Relaxed structures: Fm-3m CdO(100) on C2/c BiVO4(010)

5 cells of CdO(100) on 2 of BiVO4(010), with [031] along [100]; the film is strained by −2.7% and −2.9% in the plane and +3.3% along its normal. The learned potential PET-MAD placed the film on the substrate, for up to three pairs of terminations. DFT then relaxed up to 6 Å on each side of the interface, with the rest of the substrate held and the rest of the film rigid, and the same atoms of each slab alone.

The interface (16 Bi, 50 Cd, 114 O and 16 V atoms), relaxed in r2SCAN+rVV10:
196
Lattice="-5.1087 5.1177 0 -5.112 -5.1177 0 0 0 60.48" pbc="T T F"
O -4.989 -1.79 7.112
O -7.814 1.825 7.083
O -2.704 1.825 7.083
O -4.987 3.327 7.112
V -3.837 -2.558 8.038
V -3.836 2.559 8.038
Bi -6.379 -0.02 8.069
Bi -1.269 -0.02 8.069
O -4.661 -3.889 8.924
O -8.112 -1.245 8.935
O -3.001 -1.245 8.935
O -4.659 1.229 8.924
O -5.63 -1.258 9.882
O -7.146 1.259 9.881
O -2.035 1.259 9.881
O -5.629 3.86 9.882
V -6.392 -2.56 10.78
Bi -8.941 0.001 10.784
Bi -3.83 0.001 10.784
V -6.391 2.558 10.78
O -5.154 -3.247 11.72
O -7.625 -1.872 11.725
O -2.515 -1.872 11.725
O -5.153 1.871 11.72
O -5.111 -0.724 12.812
O -7.665 0.723 12.812
O -2.555 0.723 12.812
O -5.109 4.394 12.812
Bi -3.834 -2.559 13.733
V -6.388 0 13.728
V -1.278 0 13.728
Bi -3.832 2.559 13.733
O -5.676 -3.847 14.65
O -7.101 -1.271 14.65
O -1.991 -1.271 14.65
O -5.675 1.271 14.65
O -4.546 -1.271 15.718
O -8.23 1.271 15.718
O -3.12 1.271 15.718
O -4.544 3.847 15.718
Bi -6.389 -2.559 16.635
V -8.943 0 16.64
V -3.833 0 16.64
Bi -6.387 2.559 16.635
O -5.112 -4.394 17.556
O -7.666 -0.724 17.556
O -2.556 -0.723 17.556
O -5.11 0.723 17.556
O -5.111 -1.835 18.594
O -7.665 1.835 18.594
O -2.555 1.835 18.594
O -5.109 3.282 18.594
V -3.834 -2.559 19.51
Bi -6.388 0 19.515
Bi -1.278 0 19.515
V -3.832 2.559 19.51
O -4.547 -3.829 20.432
O -8.231 -1.288 20.432
O -3.12 -1.288 20.432
O -4.545 1.288 20.432
O -5.676 -1.288 21.5
O -7.1 1.288 21.5
O -1.99 1.288 21.5
O -5.674 3.829 21.5
V -6.389 -2.559 22.422
Bi -8.943 0 22.417
Bi -3.833 0 22.417
V -6.387 2.559 22.422
O -5.112 -3.282 23.338
O -7.666 -1.835 23.338
O -2.555 -1.835 23.338
O -5.11 1.835 23.338
O -2.524 0.731 24.301
O -5.125 4.371 24.338
O -5.107 -0.65 24.437
O -7.762 0.75 24.412
Bi -3.874 -2.65 25.204
V -1.283 -0.025 25.239
V -6.385 0.097 25.312
Bi -3.777 2.497 25.379
O -2.025 -1.339 26.125
O -5.657 -3.947 26.176
O -5.739 1.471 26.185
O -6.964 -1.088 26.323
O -3.303 0.932 27.013
O -4.408 3.718 27.295
O -8.123 1.302 27.374
Bi -6.486 2.734 27.995
V -8.592 -0.201 28.184
V -3.692 0.543 28.596
O -3.728 -1.176 28.84
Bi -5.76 -2.665 28.878
O -7.334 -0.864 29.1
O -5.17 1.284 29.064
O -9.758 0.389 29.271
O -2.369 1.214 29.481
O -5.525 -2.548 30.966
Cd -3.451 -1.599 31.514
Cd -6.617 -0.547 31.51
Cd -9.611 0.358 31.588
O -7.614 1.49 31.619
Cd -5.494 2.411 31.605
O -1.397 -0.656 31.724
Cd -2.477 1.402 31.724
O -4.547 0.344 31.757
O -3.469 3.434 31.771
O -3.523 -1.675 34.011
O -6.566 -0.659 34.01
Cd -1.448 -0.659 34.035
Cd -4.519 0.38 34.046
O -9.643 0.453 33.99
Cd -7.575 1.416 33.994
O -2.422 1.419 34.041
Cd -5.535 -2.656 34.098
O -5.535 2.423 34.078
Cd -3.506 3.478 34.051
O -5.541 -2.68 36.441
Cd -3.496 -1.656 36.441
Cd -6.562 -0.633 36.441
O -1.452 -0.633 36.441
Cd -9.628 0.391 36.441
O -4.518 0.391 36.441
O -7.583 1.414 36.441
Cd -2.473 1.414 36.441
Cd -5.539 2.438 36.441
O -3.494 3.461 36.441
Cd -5.541 -2.68 38.871
O -3.496 -1.656 38.871
O -6.562 -0.633 38.871
Cd -1.452 -0.633 38.871
O -9.628 0.391 38.871
Cd -4.518 0.391 38.871
Cd -7.583 1.414 38.871
O -2.473 1.414 38.871
O -5.539 2.438 38.871
Cd -3.494 3.461 38.871
O -5.541 -2.68 41.302
Cd -3.496 -1.656 41.302
Cd -6.562 -0.633 41.302
O -1.452 -0.633 41.302
Cd -9.628 0.391 41.302
O -4.518 0.391 41.302
O -7.583 1.414 41.302
Cd -2.473 1.414 41.302
Cd -5.539 2.438 41.302
O -3.494 3.461 41.302
Cd -5.541 -2.68 43.732
O -3.496 -1.656 43.732
O -6.562 -0.633 43.732
Cd -1.452 -0.633 43.732
O -9.628 0.391 43.732
Cd -4.518 0.391 43.732
Cd -7.583 1.414 43.732
O -2.473 1.414 43.732
O -5.539 2.438 43.732
Cd -3.494 3.461 43.732
O -5.541 -2.68 46.162
Cd -3.496 -1.656 46.162
Cd -6.562 -0.633 46.162
O -1.452 -0.633 46.162
Cd -9.628 0.391 46.162
O -4.518 0.391 46.162
O -7.583 1.414 46.162
Cd -2.473 1.414 46.162
Cd -5.539 2.438 46.162
O -3.494 3.461 46.162
Cd -5.541 -2.68 48.593
O -3.496 -1.656 48.593
O -6.562 -0.633 48.593
Cd -1.452 -0.633 48.593
O -9.628 0.391 48.593
Cd -4.518 0.391 48.593
Cd -7.583 1.414 48.593
O -2.473 1.414 48.593
O -5.539 2.438 48.593
Cd -3.494 3.461 48.593
O -5.54 -2.679 50.985
Cd -3.496 -1.656 51
Cd -6.562 -0.633 51
O -1.451 -0.632 50.985
Cd -9.628 0.391 51
O -4.517 0.391 50.985
O -7.583 1.415 50.985
Cd -2.473 1.414 51
Cd -5.539 2.438 51
O -3.494 3.462 50.985
Cd -5.54 -2.681 53.391
O -3.498 -1.658 53.388
O -6.564 -0.634 53.388
Cd -1.452 -0.634 53.391
O -9.63 0.389 53.388
Cd -4.518 0.39 53.391
Cd -7.583 1.413 53.391
O -2.475 1.413 53.388
O -5.541 2.436 53.388
Cd -3.494 3.46 53.391

The strained slab of Fm-3m CdO(100) alone (50 Cd and 50 O atoms), relaxed in r2SCAN+rVV10:
100
Lattice="-5.1087 5.1177 0 -5.112 -5.1177 0 0 0 35.84" pbc="T T F"
O -5.543 -2.682 7.041
O -1.454 -0.635 7.04
O -4.52 0.389 7.04
O -7.586 1.412 7.04
O -3.497 3.459 7.04
Cd -3.498 -1.658 7.052
Cd -6.564 -0.635 7.052
Cd -9.63 0.389 7.052
Cd -2.475 1.412 7.052
Cd -5.541 2.436 7.052
Cd -5.543 -2.681 9.441
O -3.498 -1.658 9.439
O -6.564 -0.634 9.439
Cd -1.454 -0.634 9.441
O -9.63 0.389 9.439
Cd -4.52 0.389 9.441
Cd -7.586 1.413 9.441
O -2.475 1.413 9.439
O -5.541 2.436 9.439
Cd -3.497 3.46 9.441
O -5.543 -2.681 11.843
Cd -3.498 -1.658 11.843
Cd -6.564 -0.634 11.843
O -1.454 -0.634 11.843
Cd -9.63 0.389 11.843
O -4.52 0.389 11.843
O -7.586 1.413 11.843
Cd -2.475 1.413 11.843
Cd -5.541 2.436 11.843
O -3.497 3.46 11.843
Cd -5.543 -2.681 14.274
O -3.498 -1.658 14.274
O -6.564 -0.634 14.274
Cd -1.454 -0.634 14.274
O -9.63 0.389 14.274
Cd -4.52 0.389 14.274
Cd -7.586 1.413 14.274
O -2.475 1.413 14.274
O -5.541 2.436 14.274
Cd -3.497 3.46 14.274
O -5.543 -2.681 16.704
Cd -3.498 -1.658 16.704
Cd -6.564 -0.634 16.704
O -1.454 -0.634 16.704
Cd -9.63 0.389 16.704
O -4.52 0.389 16.704
O -7.586 1.413 16.704
Cd -2.475 1.413 16.704
Cd -5.541 2.436 16.704
O -3.497 3.46 16.704
Cd -5.543 -2.681 19.134
O -3.498 -1.658 19.134
O -6.564 -0.634 19.134
Cd -1.454 -0.634 19.134
O -9.63 0.389 19.134
Cd -4.52 0.389 19.134
Cd -7.586 1.413 19.134
O -2.475 1.413 19.134
O -5.541 2.436 19.134
Cd -3.497 3.46 19.134
O -5.543 -2.681 21.565
Cd -3.498 -1.658 21.565
Cd -6.564 -0.634 21.565
O -1.454 -0.634 21.565
Cd -9.63 0.389 21.565
O -4.52 0.389 21.565
O -7.586 1.413 21.565
Cd -2.475 1.413 21.565
Cd -5.541 2.436 21.565
O -3.497 3.46 21.565
Cd -5.543 -2.681 23.995
O -3.498 -1.658 23.995
O -6.564 -0.634 23.995
Cd -1.454 -0.634 23.995
O -9.63 0.389 23.995
Cd -4.52 0.389 23.995
Cd -7.586 1.413 23.995
O -2.475 1.413 23.995
O -5.541 2.436 23.995
Cd -3.497 3.46 23.995
O -5.543 -2.681 26.387
Cd -3.498 -1.658 26.403
Cd -6.564 -0.634 26.403
O -1.454 -0.634 26.387
Cd -9.63 0.389 26.403
O -4.519 0.39 26.387
O -7.585 1.413 26.387
Cd -2.475 1.413 26.403
Cd -5.541 2.436 26.403
O -3.496 3.46 26.387
Cd -5.543 -2.683 28.793
O -3.5 -1.66 28.79
O -6.566 -0.636 28.79
Cd -1.454 -0.635 28.793
O -9.632 0.387 28.79
Cd -4.52 0.388 28.793
Cd -7.586 1.412 28.793
O -2.477 1.411 28.79
O -5.543 2.435 28.79
Cd -3.497 3.459 28.793

The interface (16 Bi, 50 Cd, 114 O and 16 V atoms), relaxed in r2SCAN+rVV10:
196
Lattice="-5.1087 5.1177 0 -5.112 -5.1177 0 0 0 60.48" pbc="T T F"
O -4.595 -1.139 7.094
O -8.204 1.145 7.089
O -3.094 1.145 7.089
O -4.593 3.979 7.094
V -8.945 0.001 8.031
V -3.835 0.001 8.031
Bi -6.381 -2.555 8.065
Bi -6.38 2.562 8.065
O -5.147 -4.286 8.937
O -7.616 -0.827 8.917
O -2.506 -0.827 8.917
O -5.145 0.831 8.937
O -5.132 -1.796 9.869
O -7.636 1.801 9.876
O -2.525 1.801 9.876
O -5.131 3.321 9.869
V -3.833 -2.56 10.772
Bi -6.386 -0.001 10.774
Bi -1.275 -0.001 10.774
V -3.831 2.557 10.772
O -4.519 -3.791 11.718
O -8.263 -1.323 11.712
O -3.153 -1.323 11.712
O -4.517 1.327 11.718
O -5.676 -1.288 12.82
O -7.1 1.288 12.82
O -1.99 1.288 12.82
O -5.674 3.829 12.82
V -6.389 -2.559 13.742
Bi -8.943 0 13.737
Bi -3.833 0 13.737
V -6.387 2.559 13.742
O -5.112 -3.282 14.658
O -7.666 -1.835 14.658
O -2.555 -1.835 14.658
O -5.11 1.835 14.658
O -5.111 -0.724 15.696
O -7.665 0.723 15.696
O -2.555 0.723 15.696
O -5.109 4.394 15.696
Bi -3.834 -2.559 16.617
V -6.388 0 16.612
V -1.278 0 16.612
Bi -3.832 2.559 16.617
O -5.676 -3.847 17.534
O -7.101 -1.271 17.534
O -1.991 -1.271 17.534
O -5.675 1.271 17.534
O -4.546 -1.271 18.602
O -8.23 1.271 18.602
O -3.12 1.271 18.602
O -4.544 3.847 18.602
Bi -6.389 -2.559 19.519
V -8.943 0 19.524
V -3.833 0 19.524
Bi -6.387 2.559 19.519
O -5.112 -4.394 20.44
O -7.666 -0.724 20.44
O -2.556 -0.723 20.44
O -5.11 0.723 20.44
O -5.111 -1.835 21.478
O -7.665 1.835 21.478
O -2.555 1.835 21.478
O -5.109 3.282 21.478
V -3.834 -2.559 22.394
Bi -6.388 0 22.399
Bi -1.278 0 22.399
V -3.832 2.559 22.394
O -4.547 -3.829 23.316
O -8.231 -1.288 23.316
O -3.12 -1.288 23.316
O -4.545 1.288 23.316
O -7.128 1.304 24.327
O -5.659 3.807 24.297
O -5.646 -1.182 24.409
O -1.922 1.285 24.432
Bi -3.933 0.04 25.199
V -6.409 2.563 25.234
V -6.295 -2.56 25.311
Bi -9.008 -0.059 25.376
O -2.616 -1.812 26.121
O -4.923 -3.217 26.183
O -5.208 1.819 26.166
O -7.487 -1.979 26.317
O -5.439 4.569 27.007
O -7.787 0.58 27.29
O -5.087 -0.819 27.355
Bi -3.66 -2.46 27.981
V -6.585 -0.349 28.175
V -0.724 -0.152 28.588
O -2.443 -0.117 28.832
Bi -3.923 1.927 28.865
O -5.104 -3.79 29.054
O -7.242 -1.607 29.093
O -5.986 0.812 29.263
O -5.161 3.644 29.476
O -3.804 1.689 30.953
Cd -6.916 -2.337 31.502
Cd -2.855 -0.39 31.503
Cd -3.961 -3.461 31.599
O -4.881 -1.338 31.609
Cd -6.01 0.661 31.581
O -7.023 2.671 31.718
Cd -4.967 3.754 31.72
O -8.049 -0.37 31.762
O -0.915 0.709 31.751
O -7.026 -2.387 34.003
Cd -4.954 -1.377 33.986
Cd -8.004 -0.333 34.045
O -2.93 -0.319 34.004
O -5.915 0.693 33.982
Cd -0.877 0.68 34.039
Cd -7.024 2.722 34.028
O -4.949 3.697 34.035
O -3.949 -3.42 34.07
Cd -3.908 1.695 34.091
Cd -3.933 -3.416 36.434
Cd -6.998 -2.393 36.434
O -4.954 -1.369 36.434
O -8.02 -0.346 36.434
Cd -2.909 -0.346 36.434
Cd -5.975 0.678 36.434
O -0.865 0.678 36.434
O -3.931 1.701 36.434
O -6.997 2.725 36.434
Cd -4.952 3.748 36.434
O -3.933 -3.416 38.864
O -6.998 -2.393 38.864
Cd -4.954 -1.369 38.864
Cd -8.02 -0.346 38.864
O -2.909 -0.346 38.864
O -5.975 0.678 38.864
Cd -0.865 0.678 38.864
Cd -3.931 1.701 38.864
Cd -6.997 2.725 38.864
O -4.952 3.748 38.864
Cd -3.933 -3.416 41.294
Cd -6.998 -2.393 41.294
O -4.954 -1.369 41.294
O -8.02 -0.346 41.294
Cd -2.909 -0.346 41.294
Cd -5.975 0.678 41.294
O -0.865 0.678 41.294
O -3.931 1.701 41.294
O -6.997 2.725 41.294
Cd -4.952 3.748 41.294
O -3.933 -3.416 43.725
O -6.998 -2.393 43.725
Cd -4.954 -1.369 43.725
Cd -8.02 -0.346 43.725
O -2.909 -0.346 43.725
O -5.975 0.678 43.725
Cd -0.865 0.678 43.725
Cd -3.931 1.701 43.725
Cd -6.997 2.725 43.725
O -4.952 3.748 43.725
Cd -3.933 -3.416 46.155
Cd -6.998 -2.393 46.155
O -4.954 -1.369 46.155
O -8.02 -0.346 46.155
Cd -2.909 -0.346 46.155
Cd -5.975 0.678 46.155
O -0.865 0.678 46.155
O -3.931 1.701 46.155
O -6.997 2.725 46.155
Cd -4.952 3.748 46.155
O -3.933 -3.416 48.586
O -6.998 -2.393 48.586
Cd -4.954 -1.369 48.586
Cd -8.02 -0.346 48.586
O -2.909 -0.346 48.586
O -5.975 0.678 48.586
Cd -0.865 0.678 48.586
Cd -3.931 1.701 48.586
Cd -6.997 2.725 48.586
O -4.952 3.748 48.586
Cd -3.932 -3.416 50.993
Cd -6.998 -2.393 50.993
O -4.954 -1.369 50.978
O -8.02 -0.345 50.978
Cd -2.909 -0.346 50.993
Cd -5.975 0.678 50.993
O -0.865 0.678 50.978
O -3.931 1.702 50.978
O -6.996 2.725 50.978
Cd -4.952 3.748 50.993
O -3.934 -3.418 53.381
O -7 -2.395 53.381
Cd -4.954 -1.371 53.384
Cd -8.02 -0.347 53.384
O -2.911 -0.348 53.381
O -5.977 0.676 53.381
Cd -0.865 0.677 53.384
Cd -3.931 1.7 53.384
Cd -6.997 2.724 53.384
O -4.954 3.747 53.381
